Relaxed structures: β-Al1.25Ga0.75O3/β-Al0.5Ga1.5O3 on β-Al1.5Ga0.5O3(−201)

Each layer is strained to the substrate's lattice, and an alloy is one ordered cell. In a superlattice, the layers' middles were held while the interfaces relaxed.

A superlattice of the two layers (Al21Ga27O72), relaxed in r2SCAN:
120
Lattice="14.3252 0 0 0 2.942 0 5.8193 0 27.9727" pbc="T T T"
Al 4.888 0 0.036
Al 9.415 0 0.009
Al 2.301 1.471 0.026
Ga 12.031 1.471 0.013
O 3.219 0 1
O 5.512 1.471 1.019
O 10.316 1.471 1.01
O 12.668 0 1.086
O 8.018 0 1.218
O 0.892 1.471 1.239
Ga 14.323 0 1.861
Ga 7.146 1.471 1.852
Ga 3.382 0 2.848
Ga 10.542 1.471 2.873
O 9.659 0 3.49
O 2.519 1.471 3.486
O 5.025 0 3.628
O 14.425 0 3.72
O 7.375 1.471 3.705
O 12.15 1.471 3.735
Al 8.277 0 4.707
Al 12.763 0 4.726
Ga 1.072 1.471 4.743
Ga 5.642 1.471 4.697
O 6.616 0 5.704
O 8.886 1.471 5.704
O 13.665 1.471 5.735
O 1.691 0 5.811
O 11.377 0 5.938
O 4.2 1.471 5.965
Ga 3.331 0 6.601
Ga 10.5 1.471 6.563
Ga 6.739 0 7.553
Ga 13.895 1.471 7.591
O 13.018 0 8.216
O 5.87 1.471 8.189
O 8.378 0 8.344
O 10.73 1.471 8.42
O 3.454 0 8.45
O 15.509 1.471 8.451
Al 11.63 0 9.425
Al 16.118 0 9.448
Ga 8.998 1.471 9.411
Ga 4.433 1.471 9.464
O 9.967 0 10.428
O 12.241 1.471 10.417
O 5.053 0 10.534
O 2.699 1.471 10.452
O 14.736 0 10.655
O 7.55 1.471 10.674
Ga 6.695 0 11.33
Ga 13.853 1.471 11.268
Ga 10.048 0 12.281
Ga 2.941 1.471 12.305
O 16.385 0 12.933
O 9.172 1.471 12.91
O 11.692 0 13.07
O 4.576 1.471 13.14
O 14.067 1.471 13.124
O 6.873 0 13.18
Al 5.204 0 14.126
Al 14.967 0 14.113
Ga 12.315 1.471 14.134
Al 7.813 1.471 14.171
O 8.478 0 15.137
O 13.309 0 15.12
O 6.139 1.471 15.12
O 15.589 1.471 15.113
O 3.802 0 15.331
O 10.836 1.471 15.395
Ga 17.22 1.471 15.928
Al 10.041 0 15.951
Ga 13.449 0 16.971
Ga 6.276 1.471 16.976
O 5.382 0 17.586
O 12.548 1.471 17.552
O 10.216 0 17.746
O 15.065 0 17.805
O 7.923 1.471 17.764
O 17.362 1.471 17.792
Al 8.571 0 18.733
Al 3.964 0 18.768
Al 11.166 1.471 18.769
Al 15.685 1.471 18.783
O 11.843 0 19.74
O 16.623 0 19.74
O 9.504 1.471 19.718
O 4.602 1.471 19.755
O 7.156 0 19.934
O 14.241 1.471 19.987
Al 13.423 0 20.538
Ga 6.253 1.471 20.54
Ga 16.805 0 21.59
Ga 9.637 1.471 21.58
O 8.738 0 22.184
O 15.909 1.471 22.171
O 13.577 0 22.342
O 18.425 0 22.413
O 6.396 1.471 22.401
O 11.279 1.471 22.372
Al 11.93 0 23.335
Al 7.326 0 23.373
Al 14.519 1.471 23.372
Al 19.044 1.471 23.392
O 5.66 0 24.344
O 15.197 0 24.34
O 12.86 1.471 24.324
O 7.962 1.471 24.367
O 10.511 0 24.541
O 17.602 1.471 24.6
Al 16.773 0 25.135
Ga 9.616 1.471 25.16
Ga 5.887 0 26.188
Ga 12.982 1.471 26.189
O 12.087 0 26.79
O 19.325 1.471 26.781
O 16.872 0 26.935
O 7.501 0 27.018
O 9.777 1.471 27.022
O 14.603 1.471 27.008
